Relaxed surfaces of La4PtGa3 (Pmm2)

Miller indices refer to the conventional cell with roughly a = 4.4 Å, b = 4.5 Å, c = 11.0 Å. A slab's termination, or an adsorbate's site, needn't be the most stable one. Unless it was free, the lattice is the bulk crystal's, which may come from another functional.

A (111) slab (12 Ga, 16 La and 4 Pt atoms), relaxed in r2SCAN+rVV10 with the first 16 atoms held:
32
Lattice="6.2534 0 0 2.9961 11.3844 0 0 0 25.7537" pbc="T T F"
Ga 1.759 3.06 10.824
Ga 6.384 8.813 10.841
La 4.886 3.77 11.027
La 3.257 9.664 11.084
La 3.388 0.468 11.709
La 1.759 6.131 11.7
Pt 6.515 1.155 11.905
Ga 4.886 6.92 11.926
Ga 5.016 2.203 13.828
Ga 3.388 7.956 13.845
La 1.89 2.913 14.031
La 6.515 8.807 14.088
La 5.016 5.273 14.704
La 3.388 10.996 14.713
Pt 3.518 0.298 14.909
Ga 1.89 6.063 14.93
Ga 4.875 3.745 7.865
La 1.737 4.476 8.015
Ga 3.189 9.606 8.005
La 6.388 10.489 8.056
La 6.571 1.249 8.687
La 4.737 6.941 8.688
Ga 7.888 7.683 8.907
Pt 3.348 1.937 8.955
Ga 2.075 1.544 16.876
Ga 6.646 7.186 16.854
La 5.242 2.157 17.094
La 3.522 7.958 17.086
Pt 3.361 10.901 17.528
La 6.555 10.315 17.608
La 2.046 4.562 17.745
Ga 5.161 5.285 17.807

A (112) slab (12 Ga, 16 La and 4 Pt atoms), relaxed in r2SCAN+rVV10 with the first 14 atoms held:
32
Lattice="6.2534 0 0 -0.2611 12.6048 0 0 0 25.7004" pbc="T T F"
La 5.016 2.827 10.728
La 0.261 6.406 10.972
Ga 1.89 3.54 11.135
Ga 1.759 11.111 11.859
La 3.388 8.382 12.1
La 4.886 11.752 12.225
Pt 0.261 9.002 12.454
Ga 0.392 4.088 13.246
La 2.02 1.279 13.441
La 3.518 4.857 13.685
Ga 5.147 1.992 13.848
Ga 5.016 9.562 14.572
La 0.392 6.834 14.813
La 1.89 10.203 14.938
Ga 0.182 7.181 7.924
La 1.691 4.487 8.14
La 3.361 8.021 8.186
Ga 4.869 5.176 8.483
Ga 4.863 12.522 9.133
La 0.273 9.889 9.369
La 1.988 0.54 9.526
Pt 3.35 10.485 9.762
Ga 3.355 5.655 10.547
Pt 3.538 7.418 15.285
Ga 3.64 2.58 15.982
La 5.026 12.407 16.07
Ga 2.141 0.488 16.409
La 0.512 3.269 16.398
Ga 1.974 7.925 17.342
Pt 0.22 5.962 17.534
La 3.54 5.25 17.624
La 5.098 8.555 17.556

A (112) slab (12 Ga, 16 La and 4 Pt atoms), relaxed in r2SCAN+rVV10 with the first 14 atoms held:
32
Lattice="6.2534 0 0 -0.2611 12.6048 0 0 0 25.7692" pbc="T T F"
La 3.127 11.479 10.775
La 4.886 2.244 10.899
Pt 0 12.099 11.128
Ga 0.131 7.185 11.921
La 1.759 4.376 12.116
La 3.257 7.954 12.36
Ga 4.886 5.089 12.523
Ga 5.016 0.054 13.246
La 0.131 9.931 13.488
La 1.89 0.695 13.612
Pt 3.257 10.551 13.842
Ga 3.388 5.637 14.634
La 5.016 2.827 14.829
La 0.261 6.406 15.073
Ga 5.18 2.989 7.836
La 0.418 0.308 8.214
La 1.957 3.655 8.168
Pt 3.449 1.207 8.62
La 4.757 5.937 9.388
Ga 3.104 8.647 9.359
La -0.033 9.352 9.684
Ga 1.637 6.544 9.774
Ga 1.768 1.64 10.588
Ga 1.95 3.524 15.249
Ga 1.798 11.307 16.044
La 3.257 8.576 16.076
Pt 0.08 9.178 16.225
La 4.974 11.797 16.415
Ga 0.435 4.091 17.29
La 2.077 1.39 17.647
La 3.638 4.764 17.672
Ga 5.177 2.056 17.856

A (115) slab (18 Ga, 24 La and 6 Pt atoms), relaxed in r2SCAN+rVV10 with the first 25 atoms held:
48
Lattice="6.2534 0 0 2.4739 19.0742 0 0 0 29.7664" pbc="T T F"
Ga 4.364 17.577 12.079
Ga 3.388 0.655 12.429
Ga 1.498 10.156 12.377
La 4.625 10.58 12.982
La 0.261 1.163 13.154
La 6.384 5.028 13.224
La 4.494 14.547 13.199
Pt 3.257 5.437 13.809
Ga 7.621 15.018 13.871
Ga 4.755 7.598 14.17
Ga 2.866 17.171 14.222
La 1.629 8.022 14.775
La 5.992 17.679 14.947
La 3.388 2.469 15.017
La 7.751 11.989 14.992
Pt 6.515 2.879 15.602
Ga 4.625 12.46 15.664
Ga 1.759 5.04 15.963
Ga 6.123 14.613 16.015
La 4.886 5.463 16.568
La 2.996 15.121 16.74
La 4.755 9.43 16.785
La 2.866 18.985 16.81
Pt 3.518 0.321 17.395
Ga 1.629 9.902 17.457
La 4.72 3.195 8.079
Ga 1.654 3.625 8.611
Ga 3.19 5.713 9.059
La 6.386 6.36 9.637
La 1.742 0.629 9.689
Ga 4.873 1.031 10.29
Ga 6.377 3.2 10.691
La 3.259 7.699 11.403
La 3.253 3.741 11.475
La 7.489 17.146 11.485
Pt 6.32 8.004 12.048
Ga 4.984 2.518 17.742
Ga 3.087 12.044 17.845
La 1.847 2.922 18.302
La 6.184 12.525 18.511
La 6.053 16.475 18.475
Pt 2.934 16.837 19.231
Ga 1.928 0 19.525
La 5.042 0.402 20.056
La 2.921 13.864 20.411
Pt 5.894 14.529 20.626
Ga 7.605 16.436 21.282
La 4.505 16.895 21.684

A (115) slab (18 Ga, 24 La and 6 Pt atoms), relaxed in r2SCAN+rVV10 with the first 20 atoms held:
48
Lattice="6.2534 0 0 2.4739 19.0742 0 0 0 27.9734" pbc="T T F"
Pt 6.253 7.996 12.016
Ga 4.364 17.577 12.079
Ga 3.388 0.655 12.429
Ga 1.498 10.156 12.377
La 4.625 10.58 12.982
La 0.261 1.163 13.154
La 6.384 5.028 13.224
La 4.494 14.547 13.199
Pt 3.257 5.437 13.809
Ga 7.621 15.018 13.871
Ga 4.755 7.598 14.17
Ga 2.866 17.171 14.222
La 1.629 8.022 14.775
La 5.992 17.679 14.947
La 3.388 2.469 15.017
La 7.751 11.989 14.992
Pt 6.515 2.879 15.602
Ga 4.625 12.46 15.664
Ga 1.759 5.04 15.963
Ga 6.123 14.613 16.015
La 4.683 3.065 8.012
Ga 1.607 3.513 8.537
Ga 3.121 5.59 8.981
La 6.247 6.102 9.598
La 1.719 0.564 9.674
La 6.418 9.982 9.657
Ga 4.847 0.986 10.284
Pt 3.225 10.629 10.424
Ga 5.005 12.551 10.511
Ga 6.341 3.13 10.661
La 1.753 12.977 11.134
La 3.186 7.681 11.321
La 3.226 3.696 11.439
La 7.461 17.146 11.465
La 4.872 5.415 16.519
La 2.8 19.046 16.71
La 4.775 9.527 16.793
La 2.907 15.105 16.822
Ga 1.629 9.998 17.352
Pt 3.419 0.342 17.459
Ga 4.923 2.547 17.757
Ga 3.148 12.08 17.801
La 1.793 2.981 18.321
La 6.332 12.481 18.389
La 5.778 16.531 18.569
Pt 2.544 17.171 18.934
Ga 1.809 0.028 19.542
La 4.99 0.399 19.952

A (211) slab (18 Ga, 24 La and 6 Pt atoms), relaxed in r2SCAN+rVV10 with the first 20 atoms held:
48
Lattice="10.0106 0 0 -4.0695 11.1199 0 0 0 26.911" pbc="T T F"
Ga 5.778 3.575 11.406
Pt 3.743 9.21 11.393
Ga 0.773 2.076 11.673
Ga -1.262 7.698 11.662
La -1.262 4.554 12.223
La -3.297 10.084 12.228
La 3.743 1.376 12.789
La 1.708 7.142 12.752
Ga 1.708 3.917 13.327
Pt -0.326 9.552 13.314
Ga 6.714 2.418 13.595
Ga 4.679 8.04 13.584
La 4.679 4.897 14.144
La 2.644 10.426 14.149
La -0.326 1.718 14.711
La -2.361 7.485 14.674
Ga 7.65 4.26 15.249
Pt 5.615 9.895 15.235
Ga 2.644 2.761 15.516
Ga 0.61 8.383 15.505
Ga 9.035 1.322 8.238
Ga 6.979 6.976 8.237
La 6.914 3.726 8.489
La 4.855 9.328 8.519
La 1.936 0.716 8.923
La -0.098 6.502 8.906
Ga -0.139 3.333 9.536
Pt -2.184 8.971 9.536
Ga 2.704 7.403 9.737
Ga 4.788 1.788 9.796
La 2.82 4.232 10.305
La 0.681 9.783 10.252
La 7.768 0.982 10.957
La 5.67 6.71 10.982
La 0.669 5.292 15.881
La -1.495 10.796 15.932
La 5.636 1.993 16.691
La 3.601 7.777 16.655
Pt 1.877 10.178 17.009
Ga 3.685 4.515 17.128
Ga 8.624 3.141 17.439
Ga 6.62 8.607 17.488
La 6.463 5.511 17.961
La 4.758 11.065 17.985
La -0.315 8.582 18.444
La 1.593 2.692 18.485
Ga -0.555 5.302 18.612
Pt -2.434 10.808 18.579

A (010) slab (9 Ga, 12 La and 3 Pt atoms), relaxed in r2SCAN+rVV10 with the first 8 atoms held:
24
Lattice="4.3285 0 0 0 10.9474 0 0 0 26.923" pbc="T T F"
La 0 0.006 12.333
La 2.164 3.235 12.333
Ga 2.164 6.428 12.333
Pt 0 7.963 12.333
Ga 2.164 0.891 14.59
Ga 0 2.413 14.59
La 0 5.69 14.59
La 2.164 8.677 14.59
La 2.164 3.272 7.802
Ga 2.164 6.671 7.793
La 0 10.798 7.838
Pt 0 7.911 8.224
Ga 2.164 0.931 9.927
Ga 0 2.422 9.889
La 0 5.663 10.074
La 2.164 8.799 10.259
La 0 0.026 16.829
La 2.164 3.356 16.755
Ga 2.164 6.458 16.884
Pt 0 8.023 17.027
Ga 2.164 1.05 18.83
Ga 0 2.426 18.848
La 0 5.659 18.989
La 2.164 8.776 18.963

A (213) slab (18 Ga, 24 La and 6 Pt atoms), relaxed in r2SCAN+rVV10 with the first 16 atoms held:
48
Lattice="10.0106 0 0 -2.1979 12.4145 0 0 0 24.9981" pbc="T T F"
Ga 5.778 5.349 11.298
Pt -0.326 11.624 11.262
La 1.708 9.158 11.474
La 7.813 2.766 11.573
La 4.842 0.299 11.785
La 8.749 6.534 11.771
Ga 0.773 4.007 12.016
Ga 4.679 10.269 11.986
Pt 7.813 0.129 12.983
Ga 1.708 6.27 13.019
La 7.65 10.079 13.194
La 3.743 3.686 13.294
La 0.773 1.219 13.506
La 4.679 7.454 13.492
Ga 6.714 4.927 13.736
Ga 0.61 11.19 13.707
Ga 4.06 2.814 8.001
La -0.329 7.461 8.018
Pt 7.973 9.763 7.986
La 6.156 0.685 8.135
La 6.793 4.494 8.411
La 0.536 11.063 8.399
Ga 2.494 8.585 8.522
Ga 8.869 2.185 8.751
Ga -0.234 4.494 9.547
La 5.694 8.41 9.453
Pt 3.656 10.676 9.558
La 1.815 1.912 9.864
La 2.823 5.547 9.968
La 6.79 11.744 10.028
Ga 4.865 3.052 10.425
Ga -1.276 9.266 10.363
Pt 3.886 1.007 14.731
Ga 7.579 7.174 14.723
La -0.41 4.594 14.796
La 3.587 10.97 14.962
La 6.759 2.021 15.417
Ga 2.616 5.738 15.409
La 0.615 8.263 15.352
Ga 6.597 12.02 15.587
Pt -0.206 2.011 16.161
Ga 3.426 3.025 16.385
Ga 3.638 7.954 16.373
La 1.91 0.129 16.583
La 5.513 5.508 16.746
La 6.477 9.038 16.855
Ga 8.555 6.539 17.051
La 0.931 4.454 17.647

A (114) slab (15 Ga, 20 La and 5 Pt atoms), relaxed in r2SCAN+rVV10 with the first 18 atoms held:
40
Lattice="6.2534 0 0 -0.5223 16.613 0 0 0 28.2036" pbc="T T F"
La 4.494 15.821 11.937
La 4.625 11.853 12.149
Ga 1.367 16.362 12.555
Ga 3.388 1.927 12.671
La 0.131 6.36 12.99
La 0.261 2.511 13.337
Pt 3.257 6.83 13.527
Ga 4.755 9.017 13.653
La 1.498 13.471 13.996
La 1.629 9.504 14.208
Ga 4.625 14.012 14.614
Ga -0.131 16.19 14.729
La 3.388 4.01 15.048
La 3.518 0.161 15.395
Pt 0.261 4.481 15.586
Ga 1.759 6.668 15.711
La 4.755 11.121 16.054
La 4.886 7.154 16.266
La 4.736 3.946 8.063
Ga 1.667 4.438 8.549
Ga 3.209 6.552 8.755
La 0.148 7.267 9.253
La 1.747 1.577 9.94
Ga 4.872 2.049 10.499
Ga 0.133 4.251 10.663
La 3.29 8.773 10.883
La 3.262 4.87 11.389
Pt 0.07 9.157 11.482
Ga 1.502 11.3 11.498
Ga 1.607 11.755 16.536
Ga 3.103 13.86 16.823
La 0.335 1.719 16.973
La -0.054 14.412 17.433
Pt 3.471 2.145 17.686
Ga 4.934 4.395 17.754
La 1.805 4.85 18.265
La 2.943 15.929 19.19
Pt 0.174 0.007 19.32
Ga 1.891 1.961 19.77
La 5.044 2.467 20.129

A (031) slab (24 Ga, 32 La and 8 Pt atoms), relaxed in r2SCAN+rVV10 with the first 24 atoms held:
64
Lattice="4.3285 0 0 0 33.1508 0 0 0 27.5674" pbc="T T F"
Pt 0 30.809 11.647
Ga 0 14.158 11.658
Ga 2.164 12.65 11.865
Ga 2.164 29.287 11.857
La 2.164 9.518 12.295
La 2.164 26.124 12.291
La 0 6.558 12.702
La 0 22.925 12.731
Ga 0 3.313 13.148
Pt 0 19.964 13.138
Ga 2.164 18.442 13.347
Ga 2.164 1.805 13.355
La 2.164 15.279 13.782
La 2.164 31.824 13.786
La 0 12.08 14.221
La 0 28.864 14.193
Pt 0 9.118 14.628
Ga 0 25.618 14.639
Ga 2.164 7.597 14.837
Ga 2.164 24.11 14.846
La 2.164 4.434 15.272
La 2.164 20.978 15.276
La 0 1.235 15.712
La 0 18.018 15.683
La 2.164 25.375 7.907
La 0 22.13 8.325
La 0 6.344 8.351
Ga 2.164 18.008 8.797
Ga 0 3.068 9.008
Pt 0 19.279 9.036
Ga 2.164 1.612 9.189
La 2.164 14.651 9.388
La 0 11.466 9.739
La 2.164 31.369 9.65
La 0 28.098 9.901
Ga 0 24.947 10.034
Ga 2.164 7.256 10.183
Ga 2.164 23.431 10.275
Pt 0 8.65 10.377
La 2.164 4.196 10.916
La 2.164 20.421 10.958
La 0 0.759 11.227
La 0 17.344 11.232
Pt 0 31.442 16.247
Ga 0 14.835 16.287
Ga 2.164 29.826 16.349
Ga 2.164 13.352 16.436
La 2.164 10.227 16.52
La 2.164 26.727 16.732
La 0 23.352 17.139
La 0 7.2 17.207
Ga 0 3.849 17.474
Ga 2.164 2.439 17.626
Ga 2.164 18.879 17.709
Pt 0 20.341 17.863
La 2.164 32.397 18.055
La 2.164 15.814 18.353
La 0 29.262 18.53
Pt 0 9.781 18.625
La 0 12.67 18.697
Ga 0 25.967 18.862
Ga 2.164 24.537 18.999
La 2.164 21.286 19.536
Ga 2.164 9.732 19.706

A (011) slab (9 Ga, 12 La and 3 Pt atoms), relaxed in r2SCAN+rVV10 with the first 10 atoms held:
24
Lattice="4.3285 0 0 0 11.8412 0 0 0 28.0775" pbc="T T F"
La 0 7.84 11.912
La 0 1.725 11.993
Pt 0 10.803 13.132
Ga 0 4.812 13.161
Ga 2.164 3.404 13.741
Ga 2.164 9.383 13.717
La 2.164 0.482 14.946
La 2.164 6.431 14.934
La 0 9.561 16.085
La 0 3.446 16.165
La 0 11.5 7.912
Ga 2.164 1.534 9.087
Ga 0 2.779 9.07
Pt 0 9.201 9.397
Ga 2.164 7.904 9.471
La 2.164 4.627 10.571
La 2.164 10.868 10.943
Pt 0 0.624 17.359
Ga 0 6.504 17.407
Ga 2.164 5.063 17.791
Ga 2.164 10.798 17.939
La 2.164 1.934 18.831
La 2.164 7.941 19.166
La 0 10.931 20.108

A (014) slab (15 Ga, 20 La and 5 Pt atoms), relaxed in r2SCAN+rVV10 with the first 19 atoms held:
40
Lattice="4.3285 0 0 0 21.1128 0 0 0 29.7591" pbc="T T F"
Ga 0 5.223 12.5
Ga 2.164 13.093 12.578
La 2.164 7.578 12.968
La 0 2.045 13.389
Pt 0 17.748 13.605
Ga 2.164 4.433 13.802
La 2.164 20.048 14.165
La 0 14.64 14.379
Ga 0 9.082 14.841
Ga 2.164 16.952 14.919
La 2.164 11.437 15.308
La 0 5.904 15.729
Pt 0 0.495 15.945
Ga 2.164 8.293 16.142
La 2.164 2.794 16.505
La 0 18.499 16.72
Ga 0 12.941 17.181
Ga 2.164 20.811 17.259
La 2.164 15.296 17.649
Ga 0 19.016 8.004
La 2.164 0.026 8.292
La 0 15.86 8.38
Ga 2.164 18.003 9.014
La 2.164 12.82 9.64
Ga 0 1.471 10.167
La 2.164 3.732 10.676
Pt 0 14.148 10.965
La 0 19.355 11.108
Ga 2.164 0.629 11.431
La 2.164 16.209 11.716
La 0 10.947 12.277
La 0 9.777 18.22
Pt 0 3.996 18.338
Ga 2.164 12.123 18.266
La 2.164 6.181 18.611
La 0 1.033 19.088
Ga 2.164 3.23 19.821
Pt 0 7.484 20.277
Ga 2.164 8.459 20.79
La 0 4.807 21.305
